Relaxed structures: amorphous Hf75Zn25 oxide

A learned potential made each cell by melting and quenching, and DFT then relaxed it at 0 K.

A cell of the glass, with its volume free (Hf27O63Zn9), relaxed in r2SCAN+rVV10:
99
Lattice="10.5794 0 0 0 10.5794 0 0 0 10.5794" pbc="T T T"
O 5.935 0.087 0.026
O 1 0.458 0.141
Hf 4.979 7.082 0.075
O 1.375 8.511 0.153
O 0.515 5.702 0.308
O 9.407 7.829 0.316
O 10.549 3.039 0.762
O 8.453 4.835 0.812
Zn 10.092 9.882 0.837
Zn 2.367 5.096 0.983
O 3.455 9.52 0.971
Hf 1.759 2.102 1.06
O 8.038 2.152 1.2
O 3.25 6.767 1.388
Hf 4.662 0.459 1.545
Hf 6.587 3.911 1.457
O 5.416 5.499 1.535
Hf 9.641 6.276 1.681
O 5.918 8.049 1.723
Hf 2.103 8.392 2.091
O 5.422 2.352 2.209
O 8.734 10.115 2.218
O 2.924 1.102 2.497
Hf 9.318 2.869 2.57
O 2.104 3.693 2.557
O 0.603 9.539 2.751
O 0.366 1.663 2.902
Hf 7.315 8.947 2.913
O 10.059 4.702 3.024
O 0.667 6.938 2.98
Hf 4.789 6.708 3.131
O 8.553 7.296 3.058
O 5.845 10.541 3.196
O 7.462 3.619 3.264
O 3.614 8.574 3.413
O 3.135 5.843 3.925
Hf 10.028 0.063 3.967
O 8.476 1.473 4.006
Hf 6.46 1.979 4.012
Hf 1.306 5.084 3.972
Hf 2.323 1.997 4.182
O 5.745 5.501 4.375
O 6.031 8.098 4.406
Hf 9.866 7.584 4.673
O 8.526 9.325 4.721
O 4.135 2.704 4.83
Hf 4.657 9.521 4.862
O 1.221 3.451 5.121
Zn 4.266 4.633 5.223
O 3.263 0.417 5.305
O 0.863 0.915 5.3
O 0.471 9.025 5.401
O 0.296 6.038 5.561
O 5.901 0.351 5.702
Zn 6.588 6.625 5.711
O 6.342 2.821 5.839
O 8.48 6.776 5.924
O 9.416 3.459 6.198
O 3.499 8.557 6.191
Zn 7.653 10.133 6.325
Hf 1.894 9.927 6.511
O 3.221 5.368 6.648
O 9.05 0.961 6.842
Hf 4.542 1.791 6.782
Hf 0.463 2.304 6.791
Hf 9.446 5.339 6.914
O 2.5 2.518 7.102
Hf 7.777 2.631 7.186
O 5.451 6.76 7.195
O 7.618 4.624 7.607
Hf 3.566 7.161 7.697
O 0.987 0.557 7.932
O 7.039 9.161 7.874
O 3.773 0.227 7.998
O 4.618 3.424 8.021
O 6.435 1.387 8.172
O 0.498 3.889 8.207
Hf 2.662 4.273 8.238
O 9.816 8.435 8.167
O 1.888 8.695 8.201
Zn 9.82 10.434 8.306
Zn 5.961 5.242 8.376
O 1.863 6.168 8.529
Zn 5.467 9.978 8.639
O 9.516 6.007 8.83
O 8.787 2.599 9.072
O 4.214 5.696 9.33
Hf 0.535 7.349 9.348
Hf 8.134 8.215 9.254
O 4.232 8.446 9.313
Hf 2.564 10.051 9.728
O 6.755 6.871 9.773
Zn 4.436 2.772 9.861
Hf 9.805 4.149 9.895
O 8.646 10.249 9.879
Hf 7.429 1.354 10.075
O 6.234 3.166 10.226
O 2.574 3.619 10.306
O 3.466 1.269 10.547

A cell of the glass, with its volume free (Hf27O63Zn9), relaxed in r2SCAN+rVV10:
99
Lattice="10.6956 0 0 0 10.6956 0 0 0 10.6956" pbc="T T T"
O 2.232 8.701 0.114
Hf 4.212 9.082 0.082
Hf 5.179 3.893 0.202
O 9.25 4.775 0.244
O 0.793 3.16 0.332
Hf 7.509 8.613 0.366
O 3.525 0.34 0.801
Hf 1.607 4.919 0.847
Hf 0.544 9.779 0.826
O 6.365 10.303 0.831
O 5.835 2.085 1.136
O 3.513 4.577 1.225
O 9.321 8.916 1.523
Hf 7.843 5.224 1.559
Hf 10.053 2.668 1.719
O 8.096 3.147 1.814
O 1.085 6.436 1.949
O 10.518 0.807 2.026
O 7.316 7.275 1.972
O 4.455 9.04 2.243
Hf 4.892 0.509 2.292
O 5.998 4.524 2.365
O 1.46 9.465 2.589
O 0.62 3.859 2.79
O 9.248 5.79 2.939
Zn 5.664 7.608 3.026
Zn 4.069 4.822 3.096
O 6.726 0.678 3.343
Hf 6.683 2.725 3.267
Hf 8.889 7.901 3.286
O 4.571 2.374 3.365
O 4.147 6.711 3.686
Zn 0.26 0.042 3.764
Hf 0.659 5.774 3.764
Hf 3.008 8.977 3.803
O 3.883 0.086 4.042
O 8.522 2.96 4.24
O 7.083 8.291 4.35
O 2.5 4.868 4.392
O 9.554 9.484 4.369
O 1.71 7.417 4.577
Zn 7.679 10.236 4.592
Zn 1.226 3.161 4.7
Zn 8.816 4.859 4.747
O 10.005 7.02 4.771
O 10.584 1.518 5.079
O 7.113 5.513 5.229
O 6.183 2.806 5.276
O 1.545 9.944 5.253
Hf 4.357 1.697 5.365
O 10.598 4.521 5.439
O 4.132 8.424 5.508
O 2.411 1.969 5.64
Hf 3.226 6.456 5.658
Hf 0.308 8.374 5.938
Hf 8.803 2.082 6.062
Hf 6.767 7.326 6.202
O 7.778 0.442 6.279
O 4.983 6.029 6.503
O 4.95 0.264 6.62
Hf 6.156 4.316 6.64
Hf 1.073 0.751 6.68
O 8.489 8.114 6.696
O 4.389 3.271 6.941
O 2.203 5.281 7.053
O 2.204 7.973 7.06
Zn 0.206 5.255 7.231
O 10.54 9.833 7.243
O 7.947 3.502 7.255
Hf 3.936 9.255 7.371
O 10.088 1.608 7.576
O 5.917 8.522 7.604
Zn 6.585 10.415 7.637
O 10.661 7.162 7.735
O 7.069 5.832 7.922
O 2.465 10.58 7.901
O 1.818 2.384 8.341
Hf 3.147 4.031 8.282
Hf 9.235 8.726 8.442
O 10.097 4.166 8.61
Zn 5.534 6.739 9.021
O 3.725 7.918 9.008
Hf 1.654 7.577 9.065
Hf 8.139 4.586 9.153
O 4.614 5.007 9.196
Hf -0.001 2.358 9.318
O 7.848 10.211 9.325
O 4.601 10.405 9.255
O 6.808 2.915 9.527
Hf 2.951 0.957 9.618
O 1.818 5.677 9.723
O 8.315 7.475 9.702
O 0.048 8.706 9.811
O 3.834 2.725 9.864
O 1.011 0.614 10.202
Hf 7.253 1.253 10.52
O 9.173 1.772 10.578
O 6.721 5.22 10.587
O 5.727 7.791 10.665

A cell of the glass, with its volume free (Hf27O63Zn9), relaxed in r2SCAN+rVV10:
99
Lattice="10.6786 0 0 0 10.6786 0 0 0 10.6786" pbc="T T T"
O 1.855 8.401 0.03
O 2.298 0.329 0.217
Hf 3.512 1.897 0.209
O 4.327 8.023 0.237
O 9.55 7.375 0.444
O 4.704 10.648 0.357
Zn 6.867 2.174 0.481
O 10.638 2.179 0.53
O 6.88 5.732 0.873
O 7.077 8.987 0.94
O 0.334 4.872 0.967
O 9.836 10.357 0.982
O 5.124 2.489 1.344
Hf 9.124 5.553 1.252
O 2.476 6.253 1.363
O 2.719 3.311 1.597
Hf 5.243 9.125 1.709
Hf 8.911 8.764 1.834
O 7.755 1.38 1.918
Hf 9.821 1.452 2.143
Hf 1.917 8.135 2.061
O 8.173 4.266 2.639
Hf 1.56 4.809 2.607
O 8.293 7.022 2.689
O 0.104 8.314 2.847
Hf 6.65 5.886 2.939
O 3.354 9.201 2.927
Hf 4.271 3.082 3.045
O 5.531 7.586 3.114
O 5.583 10.582 3.071
O 0.523 0.474 3.198
O 0.208 3.154 3.205
O 10.404 5.617 3.244
O 4.871 4.981 3.332
O 3.335 1.352 3.629
O 2.097 6.71 3.709
O 8.493 9.952 3.667
Hf 7.134 0.95 3.817
Zn 4.025 6.803 4.13
O 9.009 1.803 4.154
Zn 1.599 2.048 4.185
O 2.602 3.906 4.171
O 6 2.6 4.283
Hf 9.284 3.939 4.294
Hf 0.195 7.124 4.633
Hf 4.112 10.437 4.553
O 7.327 5.325 4.885
Hf 10.302 10.633 4.884
O 0.889 9.137 5.297
O 9.177 7.818 5.436
Zn 7.648 9.205 5.455
O 6.014 10.628 5.524
O 10.057 5.355 5.64
Zn 3.263 4.654 5.818
O 0.816 1.28 5.885
O 3.698 8.944 5.935
Hf 6.386 3.736 5.98
O 4.317 6.276 5.996
O 3.618 1.039 6.237
O 8.451 3.418 6.163
O 8.837 10.586 6.33
O 1.374 6.8 6.4
O 6.761 7.774 6.358
Hf 8.233 6.355 6.499
O 4.629 3.701 6.829
O 1.973 3.743 7.011
Hf 1.804 8.714 7.062
O 6.667 2.112 7.212
Hf 4.94 7.755 7.174
Hf 5.209 0.788 7.407
Hf 0.535 5.194 7.355
Hf 1.914 1.609 7.577
O 7.075 4.943 7.725
O 9.55 6.287 8.001
O 2.523 10.351 8.117
O 10.253 3.552 8.155
O 0.168 8.965 8.17
Hf 9.324 10.49 8.227
Hf 8.223 3.127 8.342
O 3.166 7.782 8.43
O 5.225 9.668 8.401
Zn 3.692 3.716 8.486
O 0.329 0.933 8.602
O 4.214 1.706 8.926
O 5.938 7.078 8.852
O 8.294 8.986 8.919
O 8.388 1.32 9.14
O 1.356 5.528 9.224
Zn 9.792 7.71 9.268
O 2.127 2.812 9.502
O 6.587 3.296 9.688
Hf 6.264 5.285 9.716
Zn 6.599 8.758 9.685
O 4.251 5.075 9.767
Hf 3.41 9.616 9.825
Hf 0.315 3.715 10.055
Hf 2.864 6.557 10.111
O 8.935 4.393 10.194
Zn 0.474 0.361 10.449

A cell of the glass, with its volume free (Hf27O63Zn9), relaxed in r2SCAN+rVV10:
99
Lattice="10.6732 0 0 0 10.6732 0 0 0 10.6732" pbc="T T T"
Hf 6.436 3.465 0.021
Hf 3.012 7.694 0.022
Zn 1.906 10.651 0.166
O 6.349 10.134 0.401
Hf 10.098 6.954 0.632
O 1.541 3.069 0.715
Zn 6.792 6.768 0.671
O 8.195 7.968 0.932
O 4.045 1.186 0.996
O 4.559 3.734 1.011
O 4.862 7.624 0.961
O 8.83 0.075 1.437
O 1.586 6.733 1.354
O 2.921 9.338 1.416
Hf 4.825 10.058 1.603
O 9.87 2.723 1.653
O 6.782 2.493 1.827
O 9.321 5.543 1.83
O 1.081 0.316 1.861
O 10.388 8.538 1.861
O 6.544 5.828 2.449
Hf 1.075 2.186 2.557
Hf 8.477 1.661 2.679
Hf 4.737 2.528 2.673
Hf 8.475 9.149 2.701
Hf 1.393 9.078 2.887
Hf 5.058 7.109 2.955
O 6.094 8.944 2.992
O 4.944 0.537 3.297
O 3.938 5.348 3.259
O 3.148 7.875 3.418
O 2.9 2.193 3.463
Hf 8.205 5.347 3.515
Hf 1.993 5.89 3.453
O 1.031 4.102 3.615
O 7.738 0.136 3.792
O 10.274 1.592 3.91
O 8.298 7.393 3.942
O 8.474 3.342 4.092
O 9.947 9.408 4.147
O 0.858 7.393 4.166
O 5.485 3.395 4.261
O 1.75 10.232 4.493
O 9.831 5.46 4.848
Hf 5.993 10.247 4.841
Zn 3.163 0.837 4.893
O 5.283 7.197 4.961
Hf 10.451 3.513 5.227
Hf 4.768 5.033 5.234
Hf 9.817 7.461 5.235
O 6.876 5.274 5.354
Hf 0.051 0.089 5.533
Zn 7.108 3.131 5.471
O 2.794 5.923 5.464
Zn 3.353 8.026 5.457
O 6.075 1.318 5.75
O 0.922 1.894 5.847
O 4.2 9.837 5.774
O 7.047 9.01 6.096
O 9.099 0.926 6.528
O 4.078 3.796 6.648
Hf 6.701 7.039 6.567
O 10.07 8.995 6.627
O 1.22 4.073 6.743
O 3.269 1.339 6.831
O 8.664 6.757 6.879
O 9.391 3.681 7.007
O 4.94 6.062 7.151
Zn 8.37 9.864 7.154
Hf 5.113 2.183 7.345
O 2.602 8.299 7.261
O 6.971 2.974 7.476
Hf 2.572 5.389 7.474
O 1.192 10.538 7.458
O 0.778 6.526 7.584
Hf 1.581 2.206 7.715
Hf 3.285 10.123 7.837
Zn 9.786 5.456 7.856
O 5.242 0.246 8.069
Hf 8.665 2.135 8.089
Hf 0.665 8.459 8.135
O 6.494 7.755 8.55
O 2.562 3.685 8.813
O 8.036 10.648 8.899
O 10.603 2.227 9.003
Zn 5.202 6.233 9.038
Hf 6.15 9.611 9.212
O 2.608 1.036 9.344
O 3.256 6.265 9.339
O 5.176 2.659 9.386
O 4.183 9.131 9.52
O 9.894 8.226 9.596
O 1.69 8.959 9.805
O 10.202 5.353 9.87
O 8.32 2.988 10.009
O 6.472 5.339 10.16
Hf 3.333 2.689 10.412
Zn 8.932 9.728 10.465
Hf 10.293 3.492 10.558

A cell of the glass, with its volume free (Hf27O63Zn9), relaxed in r2SCAN+rVV10:
99
Lattice="10.5904 0 0 0 10.5904 0 0 0 10.5904" pbc="T T T"
Hf 1.038 4.627 0.16
O 4.398 0.491 0.285
O 10.482 6.445 0.593
Zn 9.063 2.538 1.05
O 7.738 4.511 0.972
O 6.557 9.81 1.007
O 7.926 7.325 1.108
O 1.794 2.902 1.184
O 5.533 5.534 1.235
Hf 3.289 9.554 1.216
O 9.47 9.615 1.201
O 1.75 0.299 1.273
Zn 3.728 5.875 1.374
O 1.26 8.481 1.386
O 10.25 4.083 1.732
Hf 5.841 1.092 1.784
Hf 9.11 5.75 1.902
O 2.016 5.308 2.129
O 7.516 2.357 2.252
O 3.628 7.735 2.25
Hf 7.841 8.988 2.308
O 9.916 1.427 2.405
O 4.918 2.716 2.624
Hf 0.271 10.266 2.628
Hf 6.382 4.182 2.697
O 4.403 10.434 2.761
Hf 1.571 7.137 2.929
Hf 1.263 3.46 3.07
Zn 4.943 8.445 3.427
O 10.499 6.16 3.462
O 7.142 0.156 3.562
O 7.968 5.42 3.561
O 9.494 8.76 3.568
O 6.778 7.984 3.747
O 1.67 9.199 3.757
O 1.85 1.628 3.86
Zn 3.789 1.683 3.896
Hf 8.543 1.822 3.987
O 5.377 5.424 4.035
O 2.619 4.159 4.392
O 10.242 3.082 4.487
O 7.109 3.219 4.491
O 10.064 0.319 4.601
O 2.712 6.94 4.658
Zn 9.652 5.021 4.863
Hf 6.949 6.44 5.134
O 4.661 9.295 5.18
Hf 3.83 5.344 5.384
Hf 2.703 8.802 5.432
O 4.951 1.513 5.546
Hf 6.291 10.534 5.485
Hf 9.6 9.008 5.586
Hf 0.809 1.485 5.693
O 7.776 1.341 5.96
O 8.758 7.135 6.011
O 2.268 0.11 6.234
O 5.362 6.888 6.229
O 0.795 8.447 6.304
O 7.651 9.32 6.312
O 5.08 4.182 6.415
O 7.785 4.9 6.393
Hf 6.759 3.126 6.504
O 0.013 5.252 6.488
O 2.404 2.664 6.59
O 10.231 10.558 7.052
O 10.548 2.503 7.22
Hf 3.825 1.414 7.314
O 2.855 5.471 7.39
Zn 5.24 8.402 7.389
O 3.195 8.486 7.434
Hf 1.266 4.115 7.56
O 5.334 10.443 7.619
Hf 9.123 5.855 7.773
Hf 1.341 9.681 7.977
O 7.918 2.789 8.189
Zn 7.982 8.872 8.172
O 5.062 2.558 8.326
Zn 4.462 4.398 8.302
Hf 9.288 1.329 8.395
O 2.547 0.606 8.76
O 9.277 7.649 8.803
O 7.897 0.023 8.989
O 10.545 4.95 8.987
Hf 3.15 7.101 8.979
O 7.585 5.381 9.095
O 4.916 6.044 9.146
O 1.314 8.033 9.166
O 6.358 8.32 9.153
O 1.949 3.311 9.324
O 0.21 10.372 9.541
Hf 5.966 10.459 9.662
Zn 7.193 3.436 9.861
O 10.106 2.211 10.056
O 3.894 8.523 10.194
Hf 1.457 1.509 10.281
O 2.56 5.811 10.345
Hf 6.524 6.505 10.284
O 6.566 1.709 10.547
Hf 10.373 8.345 10.453

A cell of the glass, with its volume free (Hf27O63Zn9), relaxed in r2SCAN+rVV10:
99
Lattice="10.5673 0 0 0 10.5673 0 0 0 10.5673" pbc="T T T"
Hf 5.67 2.393 0.072
O 0.659 8.97 0.141
O 2.798 10.477 0.06
O 5.7 10.534 0.211
Zn 8.395 5.893 0.319
O 8.797 3.962 0.367
O 9.686 0.577 0.51
Zn 0.177 3.578 0.611
Hf 7.847 10.544 0.599
O 1.571 2.116 0.715
O 1.506 5.016 0.654
O 6.312 4.15 1.083
Hf 0.884 0.13 1.226
Hf 0.969 7.16 1.216
O 5.015 8.348 1.234
O 4.157 1.79 1.34
O 3.86 5.449 1.335
Hf 5.595 6.386 1.584
O 7.061 1.623 1.652
Hf 4.318 10.297 1.747
Hf 3.104 3.632 1.815
O 7.613 6.745 1.794
Hf 7.957 3.273 2.168
O 9.898 2.871 2.309
O 7.787 9.502 2.364
O 10.563 8.696 2.474
O 2.592 9.628 2.491
O 10.206 6.186 2.571
O 0.677 0.557 3.137
O 2.147 6.964 3.086
Hf 8.865 7.738 3.092
O 1.622 3.993 3.165
O 4.343 3.56 3.343
O 5.257 0.347 3.461
O 5.447 6.334 3.608
Hf 0.499 2.433 3.893
O 7.338 3.824 3.987
Hf 1.308 9.273 4.043
Zn 3.757 7.002 4.109
Hf 7.171 10.464 4.114
O 8.787 1.219 4.194
Hf 0.852 5.707 4.152
Zn 4.368 1.89 4.36
Zn 5.552 4.532 4.446
O 2.424 1.866 4.637
O 8.382 6.406 4.627
O 10.111 4.174 4.651
O 8.448 8.937 4.802
O 0.461 7.578 5.004
O 5.977 8.933 5.179
Hf 8.365 4.542 5.542
O 2.759 9.595 5.497
O 0.386 10.4 5.56
O 1.983 4.984 5.861
Hf 7.253 7.538 5.915
O 7.078 0.779 6.012
O 5.145 3.059 5.967
O 3.812 7.308 5.972
O 0.343 2.237 6.09
Hf 9.145 1.13 6.176
Hf 2.1 0.85 6.329
O 6.685 5.514 6.309
O 4.208 0.679 6.548
Zn 10.238 8.817 6.46
Zn 3.622 4.007 6.617
Hf 4.532 9.15 6.587
O 8.337 2.929 6.934
O 9.81 5.227 6.962
Zn 2.355 6.65 6.991
Hf 0.757 3.874 7.292
O 8.728 7.788 7.325
Hf 5.811 1.624 7.401
O 9.374 10.409 7.613
O 2.448 2.719 7.659
O 6.076 7.631 7.666
O 0.914 7.967 7.853
O 4.006 5.349 8.037
O 6.015 10.099 8.01
Zn 7.874 9.516 8.188
O 1.762 0.326 8.321
Hf 6.015 5.618 8.271
Hf 10.007 6.583 8.424
O 1.377 5.494 8.505
O 3.838 8.74 8.507
O 6.225 3.559 8.667
O 10.389 3.157 8.911
O 8.06 5.493 8.915
Hf 8.366 3.34 9.019
O 4.615 1.537 9.058
Hf 1.986 9.069 9.24
O 7.444 1.62 9.607
Hf 2.726 1.747 9.568
Hf 5.568 8.713 9.682
Hf 3.036 5.506 9.902
O 5.46 6.567 10.002
O 7.592 8.869 10.002
O 3.646 3.556 10.239
O 10.075 6.689 10.394
O 2.534 7.377 10.402
